Relaxed point defects in LaNb7O12 (P21/c)

Each is one defect in a periodic cell, named by the atoms that it adds and removes. Nearby atoms may have rearranged, and its site needn't be the most stable one. Unless it was free, the lattice is the bulk crystal's, which may come from another functional.

One interstitial Ni atom (La4Nb28NiO48, charge +2), loosely relaxed in r2SCAN:
81
Lattice="0 9.2244 0 -2.5681 0 10.0177 10.7969 0 0.0052" pbc="T T T"
O 4.529 2.321 0.164
Nb 4.372 5.822 0.321
Nb 9.11 3.527 0.35
La 3.781 0.04 0.488
O 8.973 7.111 0.452
O 7.605 2.137 0.757
Nb 7.501 5.71 0.929
Ni 1.57 3.986 1.029
O 1.256 7.097 1.219
Nb 0.748 1.363 1.266
O 5.901 0.031 1.414
O 5.742 4.577 1.412
Nb 10.331 8.088 1.598
Nb 3.98 3.463 1.835
O 10.196 2.42 1.88
O 4.051 7.092 1.897
O 2.615 1.809 2.07
O 8.689 9.191 2.071
O 8.747 4.622 2.165
Nb 2.483 5.799 2.351
Nb 7.116 1.202 2.667
O 6.97 6.732 2.818
O 0.839 9.215 2.846
O 0.845 4.599 2.938
O 5.502 2.512 3.082
O -0.817 7.032 3.222
Nb 5.524 8.144 3.172
Nb -0.837 3.792 3.5
O 3.677 4.587 3.558
O 3.776 9.213 3.638
O 8.366 2.494 3.78
Nb 8.183 8.102 3.836
Nb 2.066 1.105 4.138
O 2.017 6.745 4.208
La 6.04 4.77 4.433
O 0.493 2.489 4.509
Nb 0.467 8.061 4.645
Nb 5.181 1.276 4.683
O 5.021 6.901 4.814
O -1.236 0.045 4.987
O -1.231 4.708 5.053
O 3.296 2.389 5.217
Nb 3.146 8.011 5.347
Nb 7.844 1.253 5.355
O 7.803 6.828 5.468
La 2.192 4.506 5.581
O 6.303 2.585 5.773
Nb 6.279 8.194 5.927
Nb 0.125 1.214 6.158
O -0.072 6.858 6.224
O 4.552 0.061 6.409
O 4.501 4.643 6.427
Nb 9.065 5.794 6.674
O -1.675 2.285 6.796
Nb 2.806 1.156 6.87
O 2.711 6.737 6.885
O 7.492 0.086 7.117
O 7.363 4.765 7.063
O 1.308 2.557 7.238
Nb 1.204 8.131 7.327
Nb 5.79 3.526 7.662
O 5.622 7.184 7.819
O -0.387 0.097 7.89
O -0.559 4.699 7.882
O 4.275 2.157 8.13
Nb 4.17 5.752 8.165
O 8.671 6.932 8.218
Nb -2.117 1.131 8.304
O 2.537 0.001 8.57
O 2.404 4.628 8.612
O 7.057 2.263 8.773
Nb 6.848 5.841 8.832
Nb 0.657 3.558 9.085
O 0.72 7.152 9.211
La 4.861 9.112 9.438
O -0.767 2.049 9.596
Nb -0.848 5.914 9.6
Nb 3.867 3.392 9.691
O 3.661 6.968 9.833
O 8.219 9.195 9.927
O 8.214 4.714 10.01

One interstitial Ni atom (La4Nb28NiO48, charge +4), loosely relaxed in r2SCAN:
81
Lattice="0 9.2244 0 -2.5681 0 10.0177 10.7969 0 0.0052" pbc="T T T"
O 10.564 0.023 0.013
O 10.768 4.689 0.027
O 4.611 2.348 0.213
Nb 4.366 5.852 0.309
La 3.553 0.195 0.496
Nb 9.189 3.374 0.5
O 9.018 7.103 0.484
O 7.603 2.115 0.801
Nb 7.557 5.688 0.938
Nb 1.375 3.449 1.229
O 1.159 7.089 1.202
O 5.843 0.058 1.401
O 5.813 4.616 1.408
O 3.971 7.128 1.848
Nb 10.347 8.183 1.753
O -0.424 2.423 1.928
Nb 4.07 3.535 1.876
O 8.646 9.184 2.135
O 8.731 4.579 2.228
O 2.595 2.19 2.305
Nb 2.43 5.809 2.338
Nb 7.066 1.171 2.688
O 6.937 6.751 2.769
O 0.714 0.014 2.895
O 0.875 4.549 3.008
O 5.548 2.552 3.118
Nb 5.445 8.149 3.09
O 9.906 7.008 3.237
O 3.682 0.033 3.548
Nb -0.876 3.584 3.469
O 3.71 4.676 3.558
O 8.34 2.414 3.892
Nb 8.103 8.073 3.874
Nb 1.951 1.125 4.091
O 1.91 6.752 4.181
La 6.064 4.795 4.369
Nb 5.091 1.269 4.644
O 0.422 2.452 4.659
O 4.909 6.879 4.705
Nb 0.388 8.054 4.68
O -1.302 4.632 5.088
O 3.231 2.365 5.2
O 9.449 9.191 5.166
Nb 3.081 8.021 5.254
Nb 7.737 1.188 5.449
La 2.184 4.498 5.494
O 7.688 6.772 5.496
O 6.215 2.56 5.768
Nb 6.119 8.108 5.857
Nb 0.091 1.155 6.274
O -0.055 6.814 6.297
O 4.475 0.042 6.353
O 4.523 4.661 6.397
Nb 9.098 5.696 6.583
O 2.79 6.713 6.828
Nb 2.792 1.136 6.887
O -1.79 1.752 7.141
O 7.093 0.069 7.185
O 7.411 4.72 7.172
O 1.307 2.5 7.278
Nb 1.3 8.033 7.35
Nb 5.748 3.509 7.565
O 5.644 7.13 7.809
O -0.597 4.66 7.877
O -0.2 0.002 8.101
O 4.262 2.144 8.143
Nb 4.187 5.727 8.166
O 8.655 7.148 8.191
Nb 8.65 9.218 8.285
O 2.451 4.621 8.619
O 2.54 9.188 8.591
O 6.902 2.458 8.762
Ni -2.116 2.374 8.921
Nb 6.872 5.906 8.873
Nb 0.691 3.563 9.081
O 0.68 7.087 9.202
La 4.82 9.089 9.5
Nb -0.914 5.875 9.627
O -0.523 2.095 9.748
Nb 3.862 3.371 9.706
O 3.699 6.92 9.843

One interstitial Ni atom (La4Nb28NiO48), loosely relaxed in r2SCAN:
81
Lattice="0 9.2244 0 -2.5681 0 10.0177 10.7969 0 0.0052" pbc="T T T"
O 0.026 4.64 0.002
O 4.558 2.275 0.193
Nb 4.411 5.84 0.318
Nb 9.11 3.431 0.375
La 3.556 0.12 0.523
O 9.013 6.969 0.487
O 7.606 2.067 0.769
Nb 7.527 5.636 0.934
Ni 0.423 0.883 1.011
Nb 1.406 3.524 1.19
O 1.238 7.032 1.202
O 5.824 0.005 1.424
O 5.806 4.569 1.409
Nb 10.36 8.016 1.579
O -0.373 2.446 1.848
Nb 4.068 3.5 1.862
O 4.027 7.117 1.867
O 8.617 9.081 2.06
O 2.587 2.124 2.212
O 8.777 4.557 2.169
Nb 2.505 5.767 2.342
Nb 7.078 1.126 2.67
O 6.94 6.685 2.823
O 0.787 9.216 2.846
O 0.901 4.567 2.958
O 5.549 2.498 3.12
O 9.965 7.011 3.214
Nb 5.482 8.111 3.162
Nb -0.86 3.584 3.461
O 3.756 4.633 3.591
O 3.737 9.218 3.603
O 8.363 2.409 3.771
Nb 8.154 8.051 3.838
Nb 2.004 1.086 4.098
O 1.979 6.713 4.224
La 6.074 4.766 4.48
O 0.495 2.468 4.572
Nb 0.445 8.056 4.622
Nb 5.158 1.243 4.683
O 4.994 6.876 4.823
O -1.265 0.002 5.008
O -1.258 4.626 5.009
O 3.27 2.355 5.213
Nb 3.114 7.991 5.332
Nb 7.822 1.185 5.391
La 2.203 4.474 5.539
O 7.771 6.764 5.472
O 6.298 2.537 5.778
Nb 6.262 8.151 5.936
Nb 0.102 1.168 6.208
O -0.081 6.828 6.223
O 4.537 0.017 6.408
O 4.523 4.61 6.423
Nb -1.687 5.709 6.64
Nb 2.796 1.106 6.875
O -1.706 2.161 6.862
O 2.719 6.716 6.885
O 7.483 0.06 7.119
O 7.382 4.692 7.064
O 1.316 2.508 7.225
Nb 1.205 8.091 7.345
Nb 5.795 3.48 7.674
O -0.489 4.66 7.848
O 5.667 7.125 7.833
O -0.381 0.066 8.002
O 4.286 2.101 8.131
Nb 4.198 5.71 8.167
O 8.677 6.823 8.193
Nb -2.128 1.025 8.434
O 2.459 4.609 8.608
O 2.485 9.203 8.593
O 7.091 2.263 8.776
Nb 6.866 5.761 8.836
Nb 0.719 3.539 9.095
O 0.721 7.128 9.229
La 4.895 9.054 9.511
O -0.791 2.188 9.569
Nb -0.812 5.806 9.617
Nb 3.886 3.35 9.688
O 3.729 6.945 9.834
O 7.764 9.066 9.8

One interstitial Ni atom (La4Nb28NiO48, charge +1, atomic moments summing to 0.9 μB), loosely relaxed in r2SCAN:
81
Lattice="0 9.2244 0 -2.5681 0 10.0177 10.7969 0 0.0052" pbc="T T T"
O 4.517 2.325 0.168
Nb 4.37 5.823 0.317
Nb 9.107 3.532 0.352
La 3.783 0.046 0.491
O 8.972 7.111 0.453
O 7.604 2.133 0.759
Nb 7.496 5.711 0.928
Ni 1.6 3.951 0.989
O 1.234 7.049 1.217
Nb 0.747 1.364 1.266
O 5.901 0.032 1.415
O 5.748 4.576 1.414
Nb 10.344 8.073 1.595
Nb 3.981 3.484 1.849
O 10.194 2.421 1.884
O 4.044 7.098 1.895
O 2.61 1.809 2.075
O 8.692 9.185 2.069
O 8.743 4.619 2.156
Nb 2.494 5.77 2.344
Nb 7.12 1.201 2.671
O 6.968 6.733 2.818
O 0.847 9.205 2.839
O 0.839 4.614 2.979
O 5.509 2.511 3.089
O -0.821 7.033 3.226
Nb 5.522 8.143 3.171
Nb -0.831 3.798 3.5
O 3.702 4.6 3.586
O 3.776 9.214 3.638
O 8.356 2.494 3.787
Nb 8.182 8.099 3.841
Nb 2.063 1.103 4.137
O 2.02 6.747 4.205
O 0.489 2.485 4.512
La 6.064 4.776 4.452
Nb 0.467 8.057 4.647
Nb 5.182 1.276 4.681
O 5.021 6.904 4.816
O -1.234 0.048 4.985
O -1.273 4.722 5.038
O 3.294 2.388 5.213
Nb 3.144 8.011 5.346
Nb 7.845 1.251 5.358
O 7.791 6.83 5.461
La 2.191 4.51 5.571
O 6.3 2.582 5.775
Nb 6.284 8.195 5.929
Nb 0.125 1.213 6.16
O -0.073 6.871 6.227
O 4.55 0.06 6.409
O 4.503 4.645 6.429
Nb 9.075 5.777 6.688
O -1.673 2.284 6.801
Nb 2.808 1.156 6.869
O 2.704 6.733 6.879
O 7.482 0.097 7.122
O 7.352 4.761 7.064
O 1.314 2.56 7.224
Nb 1.203 8.132 7.332
Nb 5.787 3.524 7.665
O -0.525 4.678 7.843
O 5.619 7.196 7.821
O -0.391 0.101 7.892
O 4.272 2.155 8.134
Nb 4.167 5.756 8.165
O 8.655 6.946 8.222
Nb -2.117 1.135 8.316
O 2.541 0.005 8.572
O 2.418 4.627 8.606
O 7.048 2.257 8.775
Nb 6.845 5.846 8.829
Nb 0.67 3.574 9.069
O 0.716 7.169 9.219
La 4.867 9.112 9.441
O -0.768 2.056 9.6
Nb -0.847 5.891 9.564
Nb 3.865 3.392 9.697
O 3.668 6.98 9.832
O 8.219 9.189 9.929
O 8.201 4.72 9.999

One interstitial Ni atom (La4Nb28NiO48, charge +3, atomic moments summing to 0.9 μB), loosely relaxed in r2SCAN:
81
Lattice="0 9.2244 0 -2.5681 0 10.0177 10.7969 0 0.0052" pbc="T T T"
O 0.171 0.052 0.066
O 4.512 2.322 0.153
Nb 4.369 5.831 0.306
Nb 9.108 3.526 0.352
O 8.984 7.122 0.42
La 3.763 0.041 0.481
O 7.594 2.142 0.763
Nb 7.487 5.709 0.918
Ni 1.597 3.983 0.993
O 1.229 7.058 1.239
O 5.899 0.036 1.412
Nb 0.813 1.466 1.355
O 5.752 4.588 1.401
Nb 10.281 7.99 1.609
Nb 4.014 3.483 1.832
O 10.147 2.414 1.895
O 4.047 7.101 1.887
O 2.661 1.832 2.106
O 8.704 9.179 2.075
O 8.744 4.638 2.161
Nb 2.493 5.79 2.345
Nb 7.128 1.198 2.667
O 6.977 6.74 2.808
O 0.798 9.201 2.823
O 0.853 4.574 2.929
O 5.519 2.514 3.082
O -0.82 6.991 3.209
Nb 5.529 8.141 3.161
Nb -0.839 3.805 3.487
O 3.687 4.586 3.557
O 3.777 9.205 3.634
O 8.357 2.496 3.798
Nb 8.181 8.099 3.849
Nb 2.067 1.098 4.131
O 2.008 6.738 4.203
O 0.486 2.478 4.504
La 6.059 4.768 4.451
Nb 0.469 8.065 4.639
Nb 5.183 1.272 4.673
O 5.017 6.905 4.806
O -1.239 0.039 4.997
O -1.229 4.716 5.048
O 3.296 2.375 5.204
Nb 3.14 8.004 5.337
Nb 7.846 1.252 5.355
O 7.786 6.82 5.472
La 2.193 4.5 5.567
O 6.299 2.561 5.784
Nb 6.265 8.182 5.93
Nb 0.127 1.224 6.15
O -0.078 6.869 6.222
O 4.543 0.056 6.401
O 4.51 4.629 6.424
Nb 9.069 5.789 6.67
O -1.671 2.296 6.817
Nb 2.803 1.156 6.861
O 2.708 6.744 6.88
O 7.366 4.744 7.057
O 7.467 0.068 7.153
O 1.309 2.555 7.235
Nb 1.199 8.131 7.32
Nb 5.792 3.507 7.661
O 5.622 7.172 7.805
O -0.381 0.126 7.907
O -0.565 4.703 7.878
O 4.279 2.141 8.13
Nb 4.169 5.747 8.149
O 8.66 6.943 8.21
Nb 8.671 1.11 8.267
O 2.524 0.004 8.561
O 2.405 4.629 8.601
O 7.081 2.237 8.812
Nb 6.852 5.825 8.805
Nb 0.661 3.569 9.075
O 0.707 7.163 9.205
La 4.819 9.127 9.422
O -0.839 2.119 9.633
Nb -0.858 5.928 9.591
Nb 3.864 3.39 9.684
O 3.66 6.967 9.817
O 8.209 4.72 10.01
